Relaxed structures from a DFT study of Ge on P's site in InP (F-43m)

They can include metastable forms and reference structures, such as a clean host or a free molecule. Learned potentials proposed many of the starting structures, and made any amorphous part.

A periodic cell (GeIn128P127, net moment 1 μB), relaxed in HSE06:
256
Lattice="-11.8044 11.8044 11.8044 11.8044 -11.8044 11.8044 11.8044 11.8044 -11.8044" pbc="T T T"
In 11.804 11.794 -11.793
P 13.282 10.322 -10.322
In 8.855 11.807 -8.852
In 11.804 8.851 -8.85
P 7.38 7.38 -7.375
P 13.281 7.378 -7.377
P 10.329 10.329 -7.377
P 7.394 13.297 -7.38
In 5.91 5.915 -5.884
In 11.804 5.905 -5.904
In 8.854 8.858 -5.897
In 5.927 11.831 -5.896
P 7.382 4.424 -4.423
P 13.282 4.433 -4.433
P 19.176 4.423 -4.423
P 4.462 7.384 -4.387
P 10.329 7.378 -4.426
P 7.384 10.335 -4.42
P 4.43 13.285 -4.422
In 11.804 2.962 -2.961
In 2.951 5.902 -2.953
In 14.757 5.904 -2.952
In 11.805 8.853 -2.95
In 17.702 2.95 -2.948
In 5.901 2.952 -2.948
In 8.855 5.903 -2.948
In 5.927 8.859 -2.924
In 2.954 11.808 -2.947
In 8.859 11.808 -2.947
In 5.903 14.759 -2.948
P 1.477 1.459 -1.458
P 7.376 1.476 -1.476
P 13.282 1.493 -1.492
P 19.181 1.475 -1.474
P 4.426 4.426 -1.473
P 10.33 4.428 -1.476
P 16.23 4.429 -1.475
P 1.476 7.377 -1.477
P 7.394 7.375 -1.458
P 13.28 7.378 -1.475
P 4.43 10.333 -1.47
P 10.331 10.328 -1.473
P 1.474 13.283 -1.472
P 7.378 13.281 -1.474
P 4.424 16.232 -1.475
P 1.475 19.181 -1.475
In 5.898 0.003 -0.001
In 11.798 0.026 -0.026
In 17.705 0.002 0.001
In 20.654 2.95 0.004
In 2.951 2.951 0.002
In 8.85 2.955 -0.001
In 14.755 2.953 0
In 5.902 5.902 0.002
In 11.806 5.901 0.001
In 2.951 8.854 -0.003
In 8.863 8.853 0.011
In 5.903 11.807 0.004
In 11.803 11.802 0.003
In 2.951 14.757 0.002
In 0 17.705 0
In 5.9 17.706 0
P 13.273 -1.436 1.44
P 7.372 -1.472 1.472
P 19.186 -1.472 1.473
P -1.474 1.475 1.477
P 4.425 1.476 1.478
P 10.324 1.481 1.472
P 16.231 1.478 1.476
P 1.475 4.428 1.475
P 7.376 4.428 1.478
P 13.279 4.425 1.477
P 4.425 7.378 1.475
P 10.335 7.375 1.482
P 1.474 10.329 1.473
P 7.377 10.327 1.477
P -1.476 13.279 1.474
P 4.424 13.281 1.477
P 10.325 13.275 1.473
P 1.475 16.232 1.477
P 7.375 16.231 1.476
P -1.475 19.18 1.476
In 8.849 0.004 2.948
In -2.951 5.904 2.95
In 2.95 5.903 2.949
In -0.001 8.854 2.949
In -2.95 11.803 2.949
In 2.949 11.803 2.95
In 5.905 -2.951 2.951
In 17.715 -2.934 2.965
In 2.952 -0.001 2.953
In 14.756 -0.002 2.951
In 11.804 2.948 2.951
In 0.002 2.952 2.95
In 5.9 2.953 2.951
In 17.706 2.953 2.951
In 8.854 5.9 2.953
In 14.754 5.9 2.952
In 5.901 8.851 2.95
In 11.806 8.853 2.955
In 8.85 11.801 2.953
In 0 14.755 2.95
In 5.9 14.755 2.951
In -2.95 17.709 2.954
In 2.953 17.707 2.952
P 7.379 -4.427 4.426
P 4.428 -1.476 4.428
P 10.328 -1.476 4.409
P 16.267 -1.436 4.433
P 1.476 1.476 4.427
P 7.374 1.478 4.428
P 13.28 1.474 4.426
P -1.469 4.433 4.424
P 4.425 4.428 4.427
P 10.328 4.424 4.428
P 16.229 4.425 4.427
P -4.427 7.378 4.426
P 1.474 7.378 4.425
P 7.377 7.377 4.427
P 13.279 7.376 4.428
P -1.476 10.329 4.427
P 4.42 10.322 4.424
P 10.328 10.328 4.427
P -4.425 13.277 4.43
P 1.475 13.28 4.426
P 7.36 13.263 4.425
P -1.475 16.231 4.425
P 4.427 16.232 4.427
Ge 13.238 -4.385 4.468
In 5.905 -5.902 5.903
In 2.953 -2.951 5.903
In 8.869 -2.959 5.895
In 14.831 -2.942 5.912
In 0.001 0.001 5.902
In 5.907 -0.003 5.903
In 11.812 -0.016 5.895
In 8.855 2.946 5.903
In 14.755 2.948 5.903
In -2.941 2.962 5.903
In 2.952 2.951 5.902
In 0.002 5.905 5.902
In 5.902 5.901 5.902
In 11.803 5.9 5.903
In -2.952 8.853 5.901
In 2.947 8.851 5.902
In 8.852 8.852 5.902
In 14.752 8.853 5.9
In -5.905 11.802 5.903
In 0 11.805 5.901
In 5.891 11.794 5.903
In 11.799 11.803 5.907
In 8.826 14.729 5.908
In -2.949 14.758 5.903
In 2.952 14.756 5.9
P 13.273 -7.414 7.417
P 4.428 -4.425 7.378
P 10.328 -4.444 7.378
P 1.475 -1.476 7.378
P 7.386 -1.481 7.373
P 13.297 -1.475 7.378
P -1.473 1.477 7.377
P 4.428 1.475 7.378
P 10.334 1.467 7.373
P -4.427 4.428 7.376
P 1.477 4.427 7.377
P 7.378 4.425 7.378
P 13.278 4.424 7.378
P -1.476 7.378 7.377
P 4.426 7.376 7.377
P 10.328 7.377 7.378
P 16.224 7.375 7.371
P -4.429 10.328 7.375
P 1.475 10.329 7.377
P 7.375 10.325 7.377
P -7.376 13.275 7.381
P -1.475 13.282 7.375
P 4.425 13.28 7.376
P 10.322 13.273 7.384
In 11.812 -2.959 8.837
In -5.913 8.853 8.843
In -2.955 11.808 8.847
In 11.798 -8.879 8.88
In 8.849 -5.906 8.857
In 5.907 -2.95 8.851
In 2.953 -0.002 8.852
In 8.856 -0.003 8.85
In 11.803 2.946 8.851
In -0.001 2.953 8.851
In 5.902 2.95 8.854
In -2.954 5.903 8.851
In 2.948 5.905 8.852
In 8.854 5.9 8.852
In 14.753 5.9 8.852
In -0.005 8.858 8.852
In 5.899 8.854 8.851
In 11.804 8.852 8.854
In -8.855 11.801 8.856
In 2.949 11.807 8.851
In 8.849 11.798 8.857
P 10.324 -7.381 10.334
P 7.375 -4.426 10.332
P 4.428 -1.475 10.328
P 10.334 -1.481 10.32
P 1.472 1.473 10.327
P 7.378 1.475 10.328
P -1.479 4.424 10.324
P 4.423 4.43 10.332
P 10.328 4.425 10.329
P -4.444 7.375 10.312
P 1.472 7.38 10.327
P 7.379 7.381 10.327
P -7.379 10.327 10.329
P -1.482 10.335 10.322
P 4.428 10.332 10.325
P 10.329 10.325 10.331
In 5.9 -5.902 11.806
In 11.804 -5.902 11.802
In 2.952 -2.952 11.804
In 8.856 -2.95 11.8
In 5.902 0 11.804
In 11.803 -0.003 11.8
In 2.95 2.944 11.797
In -2.954 2.952 11.806
In 8.853 2.95 11.804
In -0.018 5.915 11.796
In 5.909 5.902 11.797
In -8.853 8.851 11.805
In -2.978 8.859 11.779
In 2.937 8.871 11.796
In 8.855 8.854 11.807
P -1.515 7.384 13.244
P 7.377 -7.376 13.281
P 4.425 -4.427 13.281
P 10.328 -4.425 13.278
P 1.477 -1.476 13.281
P 7.378 -1.475 13.278
P 4.423 1.478 13.283
P 1.45 4.42 13.273
P 7.374 4.43 13.283
P -7.377 7.378 13.281
P 4.433 7.402 13.274
In 3.017 5.835 14.689
In -0.009 8.862 14.68
In 5.902 -2.952 14.755
In 2.948 -0.002 14.759
In -0.018 2.942 14.769
In 5.909 2.944 14.756
In -2.949 5.901 14.755
P 4.426 -1.476 16.23
P 1.472 1.473 16.234
P -1.515 4.39 16.238
P 4.433 4.42 16.256
In 5.901 -5.903 17.705
In 2.937 2.942 17.724
In -0.009 5.826 17.716
P 1.474 -1.476 19.182

A periodic cell (GeIn128P127, charge -1), relaxed in HSE06:
256
Lattice="-11.8044 11.8044 11.8044 11.8044 -11.8044 11.8044 11.8044 11.8044 -11.8044" pbc="T T T"
In 8.854 11.805 -8.852
In 11.811 8.853 -8.846
P 13.285 7.377 -7.372
P 10.33 10.329 -7.376
P 7.377 13.282 -7.376
In 11.805 5.9 -5.901
In 17.704 5.899 -5.9
In 8.852 8.852 -5.904
P 7.372 4.432 -4.425
P 19.18 4.424 -4.426
P 4.426 7.378 -4.427
P 10.328 7.378 -4.427
P 7.372 10.323 -4.428
P 4.426 13.28 -4.427
P 10.315 13.267 -4.427
In 11.805 2.948 -2.95
In 14.757 5.899 -2.954
In 11.805 8.855 -2.953
In 8.845 11.797 -2.951
In 5.904 14.757 -2.953
In 5.9 2.952 -2.949
In 2.953 5.905 -2.948
In 8.852 5.904 -2.949
In 5.899 8.851 -2.948
In 2.952 11.804 -2.949
P 1.477 1.477 -1.476
P 19.186 1.479 -1.471
P 4.427 4.428 -1.473
P 10.33 4.427 -1.478
P 16.231 4.424 -1.477
P 1.476 7.379 -1.473
P 7.376 7.377 -1.473
P 13.285 7.379 -1.481
P 4.425 10.328 -1.473
P 10.327 10.327 -1.476
P 1.475 13.282 -1.478
P 7.375 13.279 -1.476
P 4.427 16.237 -1.481
In 0.001 0.001 0.001
In 17.703 0.013 0.012
In 14.754 2.948 -0.001
In 2.95 2.952 0.003
In 8.854 2.95 -0.002
In 0 5.901 0.003
In 5.901 5.903 0.009
In 11.811 5.903 -0.007
In 17.705 5.9 -0.001
In 2.951 8.853 0.009
In 8.852 8.854 0.003
In 5.902 11.804 0.003
In 11.803 11.803 0.001
In 2.951 14.763 -0.007
In 8.851 14.755 0.001
In 2.949 20.656 -0.001
P 1.477 -1.476 1.477
P 19.186 -1.471 1.478
P -1.475 1.477 1.477
P 4.426 1.463 1.463
P 10.33 1.474 1.474
P 16.23 1.489 1.488
P 1.477 4.428 1.477
P 7.381 4.422 1.473
P 13.281 4.427 1.474
P 4.426 7.378 1.482
P 10.341 7.378 1.463
P 1.471 10.333 1.473
P 7.376 10.327 1.477
P 4.427 13.293 1.463
P 10.327 13.279 1.477
P 1.475 16.233 1.474
P -1.463 19.182 1.488
In 11.805 -2.95 2.948
In 14.754 -0.001 2.948
In 5.898 2.939 2.938
In 8.865 5.906 2.938
In -0.013 8.85 2.938
In 2.954 11.817 2.938
In 5.9 -2.949 2.952
In 2.95 0.003 2.952
In 8.854 -0.001 2.95
In 0.001 2.953 2.953
In 11.805 2.95 2.95
In 17.706 2.959 2.958
In -2.949 5.901 2.952
In 2.951 5.903 2.968
In 14.753 5.904 2.952
In 5.901 8.853 2.968
In 11.801 8.854 2.952
In 8.851 11.803 2.953
In -0.001 14.757 2.95
In 5.902 14.753 2.952
In 2.952 17.705 2.952
P 7.372 -4.425 4.432
P 19.18 -4.426 4.424
P 4.427 -1.473 4.428
P 10.33 -1.477 4.427
P 16.231 -1.477 4.424
P 1.477 1.477 4.428
P 7.382 1.473 4.422
P 13.281 1.474 4.427
P -1.475 4.428 4.428
P 4.438 4.405 4.405
P 10.331 4.423 4.422
P 16.229 4.432 4.432
P -4.424 7.379 4.428
P 1.453 7.39 4.405
P 7.399 7.366 4.405
P 13.277 7.377 4.428
P -1.479 10.333 4.422
P 10.327 10.327 4.428
P 4.414 10.351 4.405
P -4.429 13.282 4.427
P 1.471 13.283 4.422
P 7.376 13.279 4.428
P -1.478 16.233 4.427
P 4.425 16.228 4.428
In 11.805 -5.901 5.9
In 17.704 -5.9 5.899
In 14.757 -2.953 5.899
In 2.953 -2.948 5.904
In 8.852 -2.949 5.903
In 0 0.003 5.901
In 5.901 0.009 5.903
In 11.811 -0.007 5.902
In 17.705 -0.001 5.9
In 8.865 2.939 5.905
In -2.949 2.952 5.901
In 2.951 2.968 5.902
In 14.753 2.952 5.903
In -5.9 5.905 5.904
In 0.016 5.903 5.902
In 5.905 5.899 5.898
In 11.795 5.903 5.903
In -2.943 8.853 5.903
In 2.947 8.857 5.898
In 8.836 8.853 5.902
In 14.752 8.851 5.904
In -5.901 11.804 5.903
In -0.013 11.817 5.905
In 5.901 11.788 5.902
In 11.801 11.804 5.901
In 2.951 14.747 5.903
In -2.959 14.763 5.902
In 8.852 14.753 5.901
P 13.285 -7.372 7.376
P 4.426 -4.426 7.378
P 10.328 -4.426 7.378
P 1.476 -1.473 7.378
P 7.376 -1.472 7.377
P 13.285 -1.481 7.379
P 4.426 1.483 7.378
P 10.341 1.463 7.378
P -4.424 4.428 7.378
P 1.453 4.405 7.39
P 7.399 4.405 7.365
P 13.276 4.428 7.377
P -7.378 7.378 7.378
P -1.469 7.378 7.378
Ge 4.426 7.378 7.378
P 10.322 7.378 7.378
P -4.424 10.328 7.377
P 13.277 10.328 7.378
P 1.453 10.35 7.365
P 7.399 10.351 7.39
P -7.378 13.28 7.378
P -1.489 13.293 7.378
P 4.426 13.273 7.378
P 1.476 16.228 7.377
In -0.013 2.939 8.85
In 8.865 11.817 8.85
In 11.811 -8.846 8.853
In 8.852 -5.904 8.852
In 11.805 -2.952 8.855
In 5.899 -2.948 8.851
In 2.951 0.009 8.852
In 8.852 0.003 8.854
In 5.901 2.968 8.853
In 11.801 2.952 8.854
In -2.943 5.903 8.852
In 2.947 5.898 8.857
In 8.836 5.903 8.853
In 14.752 5.905 8.851
In -5.9 8.851 8.851
In 0.016 8.853 8.853
In 5.905 8.857 8.857
In 11.795 8.853 8.852
In -2.949 11.804 8.854
In 2.951 11.788 8.853
In 5.901 14.747 8.852
P 10.33 -7.376 10.328
P 7.372 -4.428 10.323
P 4.425 -1.473 10.327
P 10.327 -1.476 10.327
P 1.471 1.473 10.333
P 7.376 1.477 10.327
P -1.479 4.423 10.333
P 10.327 4.428 10.327
P -4.424 7.377 10.327
P 13.277 7.379 10.327
P -7.38 10.323 10.323
P -1.475 10.327 10.327
P 10.331 10.333 10.333
P -4.427 13.279 10.327
P 1.477 13.279 10.327
P 4.414 4.405 10.35
P 1.453 7.366 10.35
P 7.399 7.39 10.35
P 4.438 10.35 10.35
In 8.854 -8.851 11.805
In 8.845 -2.951 11.797
In 2.952 -2.949 11.803
In 5.903 0.003 11.803
In 11.803 0.001 11.803
In 2.954 2.939 11.817
In 8.851 2.953 11.802
In -5.901 5.904 11.803
In -0.013 5.906 11.817
In 5.901 5.903 11.788
In 11.801 5.901 11.803
In -2.949 8.854 11.803
In 2.951 8.853 11.788
In 8.865 8.85 11.817
In -5.903 11.797 11.797
In 0.001 11.803 11.802
P 7.377 -7.376 13.281
P 4.426 -4.426 13.28
P 10.315 -4.427 13.267
P 1.475 -1.477 13.281
P 7.375 -1.476 13.278
P 4.427 1.463 13.293
P 10.327 1.477 13.278
P -4.429 4.427 13.281
P 1.471 4.423 13.283
P 7.376 4.428 13.279
P -7.378 7.378 13.28
P -1.489 7.378 13.293
P 4.426 7.378 13.273
P -4.427 10.327 13.278
P 1.477 10.327 13.279
In 2.951 5.903 14.746
In 5.901 8.853 14.746
In 5.904 -2.952 14.756
In 2.951 -0.007 14.763
In 8.851 0.001 14.755
In -0.001 2.95 14.757
In 5.903 2.952 14.753
In -2.959 5.903 14.763
In 8.852 5.901 14.753
P 4.427 -1.481 16.236
P 1.475 1.474 16.233
P -1.478 4.427 16.233
P 4.425 4.428 16.228
P 1.476 7.377 16.228
In 2.952 2.952 17.704
P -1.463 1.489 19.181
In 2.949 -0.001 20.656

A periodic cell (GeIn128P127, net moment 1 μB), relaxed in DD-r2SCAN (10.3% exact exchange):
256
Lattice="-11.784 11.784 11.784 11.784 -11.784 11.784 11.784 11.784 -11.784" pbc="T T T"
In 11.783 11.774 -11.773
P 13.259 10.305 -10.304
In 11.783 8.836 -8.834
In 8.84 11.787 -8.836
P 7.366 7.368 -7.362
P 13.258 7.366 -7.364
P 10.311 10.311 -7.364
P 7.381 13.274 -7.367
In 5.899 5.905 -5.875
In 11.783 5.895 -5.894
In 8.838 8.843 -5.887
In 5.916 11.81 -5.886
P 7.369 4.417 -4.416
P 13.259 4.426 -4.425
P 19.143 4.415 -4.415
P 4.453 7.373 -4.381
P 10.311 7.366 -4.419
P 7.371 10.318 -4.412
P 4.422 13.262 -4.415
In 11.783 2.957 -2.956
In 5.89 2.947 -2.943
In 17.671 2.945 -2.943
In 8.84 5.893 -2.943
In 14.731 5.894 -2.947
In 5.916 8.844 -2.92
In 11.784 8.837 -2.945
In 2.949 11.787 -2.942
In 8.843 11.788 -2.942
In 5.893 14.734 -2.943
P 1.474 1.457 -1.456
P 7.363 1.474 -1.473
P 13.259 1.49 -1.489
P 19.147 1.472 -1.472
P 4.418 4.419 -1.471
P 10.312 4.42 -1.473
P 16.201 4.421 -1.472
P 1.473 7.364 -1.475
P 7.381 7.363 -1.456
P 13.257 7.365 -1.473
P 4.422 10.315 -1.467
P 10.313 10.31 -1.471
P 1.472 13.26 -1.47
P 7.365 13.258 -1.472
P 4.416 16.204 -1.472
P 1.472 19.148 -1.473
In 5.887 0.003 -0.001
In 11.778 0.026 -0.025
In 17.674 0.002 0.002
In 2.946 2.946 0.001
In 14.73 2.947 0
In 20.619 2.945 0.004
In 8.835 2.95 -0.001
In 5.891 5.892 0.001
In 11.785 5.891 0.001
In 2.945 8.838 -0.003
In 8.848 8.838 0.011
In 5.893 11.787 0.004
In 11.783 11.782 0.003
In 2.946 14.732 0.002
In 0 17.675 0
P 13.249 -1.435 1.438
P 7.359 -1.469 1.47
P 19.153 -1.47 1.471
P -1.472 1.473 1.474
P 4.417 1.474 1.475
P 10.306 1.478 1.47
P 16.202 1.475 1.473
P 1.472 4.42 1.472
P 7.363 4.42 1.475
P 13.256 4.418 1.474
P 4.417 7.365 1.472
P 10.317 7.363 1.48
P 1.471 10.311 1.471
P 7.365 10.309 1.474
P 4.416 13.258 1.474
P 10.307 13.253 1.471
P 1.472 16.204 1.475
P 7.362 16.203 1.473
P -1.473 19.148 1.474
In 5.895 -2.946 2.947
In 2.947 -0.001 2.948
In 8.834 0.003 2.942
In 14.73 -0.004 2.946
In 0.001 2.947 2.945
In 5.89 2.947 2.946
In 11.783 2.943 2.947
In 17.675 2.947 2.946
In -2.946 5.894 2.945
In 2.945 5.893 2.944
In 8.838 5.891 2.948
In 14.729 5.89 2.947
In -0.001 8.839 2.944
In 5.89 8.836 2.945
In 11.786 8.838 2.95
In -2.945 11.783 2.944
In 2.944 11.783 2.945
In 8.835 11.782 2.948
In 0 14.73 2.945
In 5.89 14.73 2.946
In -2.946 17.679 2.95
In 2.947 17.677 2.947
In 17.683 -2.929 2.959
P 7.366 -4.42 4.419
P 4.42 -1.473 4.421
P 10.311 -1.473 4.401
P 16.237 -1.435 4.427
P 1.473 1.473 4.419
P 7.362 1.476 4.42
P 13.257 1.471 4.419
P -1.467 4.426 4.417
P 4.417 4.42 4.419
P 10.31 4.417 4.421
P 16.201 4.418 4.42
P -4.42 7.365 4.418
P 1.472 7.366 4.417
P 7.364 7.364 4.419
P 13.256 7.363 4.42
P -1.474 10.311 4.419
P 4.412 10.305 4.417
P 10.31 10.311 4.42
P 7.347 13.241 4.417
P -4.418 13.255 4.423
P 1.472 13.257 4.418
P -1.473 16.204 4.418
P 4.42 16.204 4.42
Ge 13.221 -4.383 4.455
In 5.895 -5.892 5.893
In 8.854 -2.954 5.884
In 2.948 -2.945 5.893
In 14.799 -2.941 5.897
In 0 0.001 5.892
In 5.896 -0.003 5.893
In 11.791 -0.017 5.884
In 2.946 2.946 5.891
In 8.84 2.941 5.893
In 14.729 2.943 5.892
In -2.936 2.957 5.893
In 0.002 5.895 5.892
In 5.892 5.891 5.891
In 11.783 5.89 5.893
In 17.674 5.891 5.89
In -2.947 8.837 5.891
In 2.942 8.836 5.892
In 8.837 8.837 5.892
In 14.726 8.838 5.89
In -5.895 11.782 5.893
In 0 11.785 5.891
In 5.881 11.774 5.893
In 11.779 11.783 5.897
In -2.944 14.732 5.893
In 2.946 14.731 5.89
In 8.812 14.705 5.898
P 13.249 -7.4 7.403
P 4.42 -4.418 7.365
P 10.311 -4.437 7.365
P 1.472 -1.473 7.365
P 7.373 -1.478 7.36
P 13.274 -1.473 7.365
P -1.471 1.475 7.364
P 4.42 1.473 7.366
P 10.316 1.465 7.36
P -4.419 4.42 7.364
P 1.474 4.42 7.365
P 7.365 4.417 7.366
P 13.255 4.417 7.365
P -1.474 7.366 7.365
P 4.418 7.364 7.365
P 10.31 7.365 7.366
P 16.196 7.363 7.359
P -4.422 10.31 7.362
P 1.472 10.311 7.365
P 7.362 10.308 7.364
P -7.363 13.253 7.369
P -1.473 13.259 7.362
P 4.417 13.257 7.364
P 10.304 13.25 7.372
In 8.834 -5.896 8.842
In 14.73 -5.892 8.835
In 11.791 -2.954 8.821
In 5.896 -2.945 8.836
In 2.948 -0.001 8.837
In 8.841 -0.003 8.835
In -0.001 2.948 8.836
In 5.892 2.946 8.838
In 11.783 2.941 8.836
In -2.949 5.893 8.836
In 2.942 5.895 8.837
In 8.839 5.89 8.837
In 14.728 5.891 8.837
In -5.903 8.838 8.828
In -0.005 8.843 8.838
In 5.889 8.839 8.836
In 11.784 8.837 8.839
In -8.84 11.782 8.841
In -2.95 11.788 8.832
In 2.944 11.787 8.836
In 8.834 11.778 8.842
In 11.778 -8.863 8.864
P 10.306 -7.369 10.316
P 7.362 -4.418 10.314
P 4.42 -1.473 10.311
P 10.316 -1.478 10.303
P 1.469 1.471 10.309
P 7.365 1.473 10.311
P -1.477 4.417 10.307
P 4.415 4.422 10.314
P 10.31 4.417 10.311
P -4.437 7.363 10.295
P 1.47 7.368 10.31
P 7.366 7.368 10.309
P -7.367 10.309 10.311
P -1.48 10.318 10.305
P 4.421 10.314 10.307
P 10.311 10.308 10.313
In 5.89 -5.892 11.786
In 11.783 -5.892 11.781
In 2.946 -2.947 11.784
In 8.84 -2.945 11.779
In 5.892 0 11.784
In 11.783 -0.003 11.779
In -2.949 2.947 11.786
In 2.945 2.94 11.778
In 8.837 2.946 11.784
In -5.894 5.892 11.784
In -0.018 5.904 11.777
In 5.897 5.893 11.778
In -8.838 8.836 11.785
In -2.972 8.844 11.759
In 8.84 8.839 11.787
In 2.933 8.855 11.777
P -1.512 7.373 13.222
P 7.363 -7.363 13.258
P 4.417 -4.419 13.259
P 10.31 -4.418 13.255
P 1.474 -1.474 13.258
P 7.365 -1.472 13.256
P 4.415 1.476 13.261
P 10.31 1.473 13.256
P 1.449 4.414 13.252
P 7.361 4.422 13.261
P -7.364 7.365 13.258
P 4.424 7.388 13.252
In 5.892 -2.947 14.729
In 2.942 -0.001 14.734
In -0.018 2.939 14.743
In 5.897 2.94 14.731
In 3.002 5.835 14.673
In -2.943 5.892 14.73
In -0.005 8.843 14.66
P 4.418 -1.474 16.202
P 1.47 1.472 16.206
P -1.512 4.384 16.211
P 4.424 4.414 16.227
In 2.933 2.939 17.693
In -0.005 5.822 17.681
P 1.472 -1.473 19.149
